Relaxed structures: amorphous Ge21Sb18As10Se51

A learned potential made each cell by melting and quenching, and set its density. DFT then relaxed only the atoms.

A cell of the glass (As8Ge17Sb14Se41), relaxed in r2SCAN-D3:
80
Lattice="13.3583 0 0 0 13.3583 0 0 0 13.3583" pbc="T T T"
Se 6.378 1.503 0.167
Ge 11.344 4.742 0.235
Ge 10.567 10.632 0.211
Sb 13.072 13.352 0.284
As 13.008 10.78 0.654
Sb 8.908 1.29 0.8
Se 8.562 12.028 0.777
As 2.376 13.085 0.892
Sb 6.205 8.005 0.954
Ge 5.445 11.427 1.219
Se 3.609 7.565 1.449
Se 9.52 8.788 1.371
As 2.716 10.777 1.479
As 3.519 1.531 2.25
Se 10.67 5.377 2.713
Se 6.277 9.728 3.004
Se 1.367 4.456 3.138
Ge 8.763 10.453 3.069
Se 8.289 1.933 3.258
Se 0.546 7.654 3.252
Sb 1.034 1.868 3.384
Se 7.034 5.736 3.351
Sb 12.569 9.992 3.731
Se 4.721 0.278 3.921
Sb 10.551 2.927 3.934
Ge 12.812 5.712 3.858
Sb 1.875 11.211 3.974
Se 12.093 12.82 3.968
Se 3.371 8.984 4.617
Sb 4.703 5.491 4.714
Se 9.201 8.511 5.129
Ge 8.167 6.388 5.341
Ge 3.968 1.501 5.832
Se 1.627 1.756 5.889
Se 5.295 3.452 6.247
Se 12.169 5.476 6.175
Ge 11.726 12.682 6.244
Sb 9.821 4.365 6.344
Sb 5.447 9.425 6.295
Se 9.492 11.871 6.546
Sb 12.83 9.158 6.649
Se 6.004 6.755 6.659
Ge 2.127 8.528 6.722
Se 2.432 6.18 6.803
Se 11.704 1.505 7.201
Ge 9.856 9.53 7.426
Se 13.317 11.54 7.559
Se 7.865 1.803 7.748
Se 4.146 0.162 7.777
Sb 6.675 12.859 7.934
Se 3.777 9.553 8.209
Se 7.704 9.274 8.696
Sb 9.917 0.689 8.921
Ge 2.097 5.835 9.323
Se 10.464 6.831 9.502
Se 1.018 1.387 9.842
Se 7.429 5.255 9.752
As 4.678 2.795 9.906
Se 0.885 7.967 9.93
Se 10.555 2.822 10.36
Se 6.968 12.88 10.522
Se 4.135 6.933 10.652
Ge 12.416 6.77 10.842
Ge 5.383 4.905 10.887
Sb 8.825 8.367 10.92
Se 13.265 4.522 10.959
As 0.155 12.817 11.01
Ge 8.469 3.56 11.105
Se 2.157 11.519 11.114
Ge 6.635 1.821 11.161
Se 10.507 10.31 11.166
Ge 2.856 1.821 11.268
As 3.68 13.002 12.153
Se 5.755 9.901 12.625
Ge 3.362 6.135 12.947
As 0.971 5.003 13.096
Se 11.907 7.173 13.095
Se 8.784 4.616 13.215
Se 1.935 2.793 13.275
Se 5.398 4.864 13.263

A cell of the glass (As8Ge16Sb14Se40), relaxed in r2SCAN-D3:
78
Lattice="13.2503 0 0 0 13.2503 0 0 0 13.2503" pbc="T T T"
Sb 11.574 7.375 0.401
Se 9.051 0.924 0.618
Sb 0.228 2.14 0.634
Se 3.73 11.363 0.886
Se 6.101 8.525 1.086
Se 0.333 8.948 1.155
Se 5.172 1.621 1.333
Se 9.899 9.223 1.268
Se 1.986 5.731 1.441
Se 7.874 5.271 1.587
As 10.774 13.041 1.872
Ge 4.218 4.528 2.349
Sb 3.008 0.694 2.419
Se 7.223 11.378 2.374
Se 12.267 1.403 2.822
As 0.693 4.226 2.839
Ge 6.712 6.897 2.817
Ge 5.027 10.209 2.768
Sb 11.899 10.253 2.78
Ge 8.629 3.376 3.034
Ge 1.674 7.729 3.062
Ge 10.987 6.566 3.416
Se 4.544 6.471 3.818
Se 2.615 3.102 3.872
Se 9.931 12.731 4.202
As 7.489 12.893 4.201
As 0.073 6.14 4.254
Se 4.327 13.155 4.506
Se 6.755 3.454 4.74
Se 11.618 8.674 4.735
Se 10.363 4.267 4.829
Se 7.822 7.553 4.761
Se 0.941 11.556 5.167
Ge 6.23 6.018 6.022
Se 7.258 11.253 5.984
Ge 2.69 12.744 6.184
Ge 8.579 3.591 6.259
Sb 11.869 1.462 6.546
Se 2.049 1.62 7.02
Sb 12.313 11.877 6.999
Sb 9.093 1.248 7.51
Se 5.66 8.251 7.482
Sb 12.441 6.347 7.603
Se 5.768 1.333 7.717
Ge 5.915 12.199 7.726
Se 3.713 11.334 7.794
Se 1.491 5.057 7.86
Se 9.741 8.745 7.881
Se 8.06 5.136 7.996
Se 0.549 8.513 8.261
Sb 9.371 11.233 8.764
Se 12.27 2.407 8.934
Ge 7.804 7.643 8.899
Ge 2.153 6.96 9.076
Se 0.422 11.982 9.153
Ge 4.573 7.402 9.412
Sb 1.224 1.18 9.465
As 4.101 3.956 9.48
Se 6.924 11.313 9.687
Ge 5.239 1.818 10.021
Sb 9.309 2.783 10
Se 11.544 5.697 9.98
As 5.848 5.469 10.377
Sb 11.26 8.133 10.777
Se 4.003 0.103 11.104
Se 4.625 9.085 11.113
Se 10.379 11.246 11.144
Se 7.129 2.213 11.4
Se 1.638 6.63 11.427
Se 8.84 7.784 11.705
Sb 2.766 4.288 11.82
Ge 10.618 1.527 12.085
Se 12.588 0.145 12.418
Ge 8.529 10.153 12.447
As 4.981 5.521 12.709
Se 11.652 3.622 12.876
As 3.904 7.748 12.957
Sb 5.687 12.756 13.096

A cell of the glass (As8Ge17Sb14Se40), relaxed in r2SCAN-D3:
79
Lattice="13.2989 0 0 0 13.2989 0 0 0 13.2989" pbc="T T T"
Ge 11.775 9.424 0.154
Se 9.566 10.506 0.318
Se 7.943 5.093 0.412
As 3.99 6.437 0.372
Se 2.879 12.722 0.499
Ge 10.588 12.467 1.328
Se 11.349 3.496 1.532
Se 12.816 11.366 1.643
Sb 4.08 1.345 1.663
Ge 5.986 5.92 1.695
Se 2.07 3.035 1.753
Ge 9.081 3.74 2.094
Se 11.011 7.784 2.134
Ge 5.667 9.786 2.149
Se 6.971 11.786 2.218
Se 2.653 7.111 2.277
Se 7.784 1.797 2.411
As 7.167 7.872 2.73
Se 5.44 4.354 3.388
Sb 9.924 9.727 3.542
Se 1.679 13.061 3.806
Se 4.182 10.26 3.925
Sb 2.382 5.147 4.028
As 12.41 10.757 4.005
Se 9.309 4.979 4.122
Se 13.01 5.091 4.119
Sb 13.206 1.604 4.167
Ge 12.322 7.338 4.22
Se 0.746 8.943 4.182
Sb 10.736 13.196 4.223
As 8.349 1.003 4.597
Sb 5.892 12.218 4.566
Ge 7.031 5.261 4.916
Se 6.442 7.548 4.982
Se 2.905 2.505 5.756
Sb 10.223 7.932 5.769
Se 7.537 10.992 6.128
Sb 2.269 11.849 6.056
Se 2.375 6.237 6.556
Ge 13.029 1.332 6.799
Sb 9.013 2.608 6.806
Se 10.845 0.254 7.013
Se 6.775 4.211 6.96
Ge 2.093 4.042 7.381
Sb 3.522 0.692 7.576
Se 13.114 3.451 7.907
Se 1.177 9.371 7.912
Sb 10.824 9.828 7.882
Se 5.017 9.155 7.971
Ge 5.963 11.508 8.05
As 1.066 13.065 8.052
Se 10.423 5.944 8.238
Se 7.413 1.315 8.47
Sb 4.596 6.121 9.066
As 12.625 6.434 9.083
Sb 9.004 7.964 9.163
Se 3.474 3.733 9.32
Ge 3.115 9.368 9.318
As 12.727 8.883 9.476
Se 7.497 11.035 9.968
Se 10.894 13.146 10.058
Ge 8.515 13.184 10.056
Se 2.791 7.355 10.533
Se 2.988 11.415 10.534
Se 10.293 4.044 10.994
Se 6.171 6.028 11.164
Ge 11.583 6.067 11.252
As 1.177 4.49 11.499
Ge 7.044 3.778 11.611
Se 9.941 7.786 11.607
Se 0.335 2.271 11.978
Se 8.152 0.678 12.297
Sb 4.871 11.881 12.318
Ge 10.551 0.363 12.437
Se 4.733 2.564 12.587
Ge 11.371 2.645 12.567
Se 13.214 5.981 12.986
Ge 3.039 4.2 13.179
Se 4.92 9.435 13.221

A cell of the glass (As8Ge16Sb14Se40), relaxed in r2SCAN-D3:
78
Lattice="13.2503 0 0 0 13.2503 0 0 0 13.2503" pbc="T T T"
Se 5.016 6.074 0.301
Se 3.374 13.059 0.344
Ge 7.086 11.169 0.613
Se 9.163 9.929 0.725
Sb 3.302 2.472 0.785
As 8.562 5.978 0.966
Se 12.964 11.621 1.102
Se 5.405 9.626 1.223
Se 11.275 2.41 1.413
Sb 11.123 5.035 1.645
Se 7.159 12.942 2.196
Sb 1.98 11.886 2.405
Se 1.689 5.063 2.515
Se 12.184 8.091 2.514
Ge 4.793 13.131 2.923
Se 4.544 2.305 3.026
Se 2.685 8.691 3.247
Se 8.093 2.831 3.382
Se 10.349 12.689 3.36
Ge 10.257 1.893 3.45
Ge 0.948 7.127 3.495
Se 1.073 0.672 3.747
Se 5.878 5.933 3.821
Sb 5.976 10.078 4.638
Sb 8.272 5.153 4.669
Ge 11.161 7.862 4.715
As 2.232 4.448 4.825
Se 8.843 8.343 4.946
Ge 8.497 11.828 4.919
As 4.431 12.2 5.179
Sb 12.368 12.934 5.193
Ge 3.845 8.485 5.397
Se 11.522 2.16 5.48
Sb 11.574 5.394 5.633
As 0.869 6.24 5.784
Sb 4.382 5.848 5.873
Se 12.318 9.548 5.947
Se 7.999 0.575 6.287
Sb 9.494 10.12 6.868
Ge 6.056 12.721 6.898
Sb 2.943 1.24 6.983
Se 7.829 4.116 6.991
Se 2.631 9.706 7.095
Se 6.666 10.289 7.273
Se 11.258 6.302 8.004
Se 0.833 13.216 8.003
Se 2.044 3.391 8.24
As 1.842 7.839 8.321
Ge 12.457 8.454 8.31
Se 4.881 0.618 8.622
Sb 7.426 6.131 8.605
Se 10.606 12.408 8.613
Ge 0.388 2.004 9.218
Se 11.467 2.934 9.162
Se 5.408 4.895 9.622
Ge 10.133 1.102 9.911
Se 7.92 1.793 9.95
Se 9.236 5.555 10.422
Ge 2.873 8.162 10.564
Se 5.257 8.639 10.561
As 12.506 10.149 10.552
Sb 10.027 11.097 10.873
Se 2.151 5.911 11.102
Sb 2.293 12.896 11.173
Se 0.755 1.664 11.532
Se 11.999 7.987 11.496
Se 6.778 12.085 11.717
Ge 5.981 4.636 11.906
Se 10.568 0.114 12.091
Se 5.137 2.401 12.179
As 8.389 4.368 12.331
Ge 0.66 11.081 12.279
Ge 7.818 1.026 12.389
Se 12.209 4.861 12.588
As 8.628 7.946 12.636
Se 2.321 9.354 12.648
Ge 6.064 8.07 12.758
Sb 0.642 6.862 12.949

A cell of the glass (As8Ge17Sb14Se40), relaxed in r2SCAN-D3:
79
Lattice="13.2989 0 0 0 13.2989 0 0 0 13.2989" pbc="T T T"
Ge 9.035 1.147 0.046
Se 4.137 4.949 0.119
Se 6.561 2.364 0.331
Ge 5.935 6.456 0.335
Se 11.173 10.112 0.351
Se 2.301 1.871 1.02
Ge 11.143 12.564 1.36
Se 11.913 2.84 1.463
Se 4.609 12.016 1.541
Sb 10.292 6.663 1.942
Ge 4.984 9.723 1.866
Ge 8.752 9.698 2.141
Ge 6.753 3.671 2.415
Se 1.156 5.696 2.404
Se 8.864 12.218 2.523
As 0.451 1.699 2.58
Se 6.655 6.06 2.58
Se 3.22 8.495 2.818
Ge 10.793 4.289 3.114
Se 6.741 9.298 3.422
Se 12.383 12.083 3.448
Se 4.897 2.686 3.506
Se 8.75 2.822 3.519
Ge 11.65 8.077 3.845
Sb 1.544 3.719 4.032
Ge 4.107 12.013 4.018
Sb 10.309 11.008 4.488
Se 2.604 0.538 4.865
Se 6.144 12.804 5.059
As 12.273 4.313 5.167
Sb 3.816 9.395 5.235
As 13.217 6.623 5.297
Se 9.712 7.207 5.305
Se 1.242 9.995 5.381
As 5.343 3.267 5.797
Ge 7.722 2.274 5.905
Sb 3.341 6.61 6.081
Se 10.075 13.087 6.093
Se 5.994 6.792 6.337
Sb 12.982 1.054 6.612
Sb 4.557 0.759 6.673
Ge 11.488 7.304 6.866
Se 8.507 4.285 7.13
Ge 10.804 4.014 7.327
Se 8.138 10.017 7.342
Ge 0.695 10.086 7.621
Se 11.631 9.575 7.679
Se 1.615 2.496 7.842
Se 4.133 11.041 7.964
Se 11.281 1.968 8.413
Sb 9.243 12.138 8.392
Se 0.063 12.452 8.466
As 2.452 6.844 8.587
Se 7.043 0.238 8.726
Se 11.383 5.836 8.742
Sb 6.692 6.607 8.775
As 2.012 9.167 9.435
As 7.232 9.331 9.428
Ge 1.3 1.038 9.631
Sb 5.596 11.635 9.879
Se 5.804 3.376 9.967
As 4.398 7.107 10.055
Sb 13.141 8.237 10.792
Se 3.221 0.58 10.902
Sb 3.712 4.68 10.872
Se 9.152 9.028 10.883
Se 9.37 2.596 11.268
Se 13.061 1.446 11.408
Sb 12.511 10.961 11.584
Ge 7.371 3.649 11.735
Se 8.351 12.465 11.972
Se 7.706 5.976 12.122
Se 1.615 7.452 12.513
Ge 1.542 0.396 12.633
Ge 8.738 10.308 12.928
Se 11.368 6.041 12.998
Se 5.51 8.734 13.059
Sb 0.506 5.147 13.239
Se 1.233 11.415 13.17

A cell of the glass (As7Ge17Sb15Se41), relaxed in r2SCAN-D3:
80
Lattice="13.3694 0 0 0 13.3694 0 0 0 13.3694" pbc="T T T"
Sb 3.862 0.085 0.554
Sb 9.718 0.004 0.672
Se 3.564 5.585 0.877
Sb 5.663 7.197 0.938
Se 0.433 7.874 0.888
Sb 0.382 11.588 0.918
Ge 10.261 3.369 1.459
Se 12.421 4.455 1.504
Se 7.293 13.13 1.792
As 2.314 10.276 2.325
Ge 7.989 10.895 2.383
Se 10.964 1.372 2.621
Se 8.728 4.785 2.636
Sb 1.759 2.883 2.804
As 3.237 12.495 3.025
Sb 0.767 0.118 3.133
Se 4.334 2.417 3.107
Ge 12.981 7.461 3.205
Se 5.748 9.984 3.311
As 7.65 3.029 3.898
Se 1.679 6.273 3.95
Se 0.563 9.871 4.021
Se 9.769 11.458 4.248
Se 5.084 6.388 4.475
Sb 7.27 7.726 4.642
Se 11.165 3.577 5.253
Ge 6.329 4.515 5.309
Sb 4.171 1.174 5.398
Sb 10.181 0.414 5.505
Se 1.429 2.895 5.546
Ge 5.483 11.003 5.465
Se 6.399 13.152 5.659
Ge 0.855 5.193 5.905
Sb 2.117 8.889 5.977
Ge 8.94 3.061 6.192
Sb 11.621 5.937 6.186
Ge 9.516 9.916 6.285
Se 3.305 11.193 6.408
Sb 12.691 13.081 6.357
Se 7.939 5.794 6.611
Se 6.813 9.329 6.672
Se 5.211 3.123 6.846
Se 13.345 9.407 7.386
Sb 12.926 2.244 7.754
Se 9.498 11.787 7.83
Se 2.112 5.551 7.943
Se 11.53 5.504 8.747
Ge 5.749 5.422 8.965
Se 10.794 1.556 9.389
Ge 0.345 6.123 9.433
Se 9.251 8.328 9.353
Se 5.968 10.771 9.385
Ge 12.469 12.906 9.413
Se 1.065 1.097 9.533
Ge 0.625 8.535 9.521
Ge 8.338 10.563 9.516
Se 7.82 4.182 9.722
Se 2.903 9.211 9.708
Se 6.707 0.656 10.033
Se 4.204 3.728 10.536
As 6.023 7.501 10.469
Ge 6.429 2.791 10.969
Se 12.656 9.587 11.192
As 3.71 7.596 11.334
Ge 10.539 8.503 11.335
Se 0.826 5.094 11.529
As 8.851 11.738 11.644
Sb 11.996 2.049 11.696
Sb 6.139 12.057 11.663
Se 12.116 12.876 12.04
Se 6.916 6.234 12.291
Se 10.517 6.337 12.332
Se 2.275 11.977 12.547
As 9.467 2.353 12.755
Ge 4.145 3.721 12.963
Se 9.376 9.792 12.955
Se 4.399 9.112 13.142
Ge 12.717 6.099 13.163
Se 2.296 2.204 13.359
Se 6.3 2.78 13.36
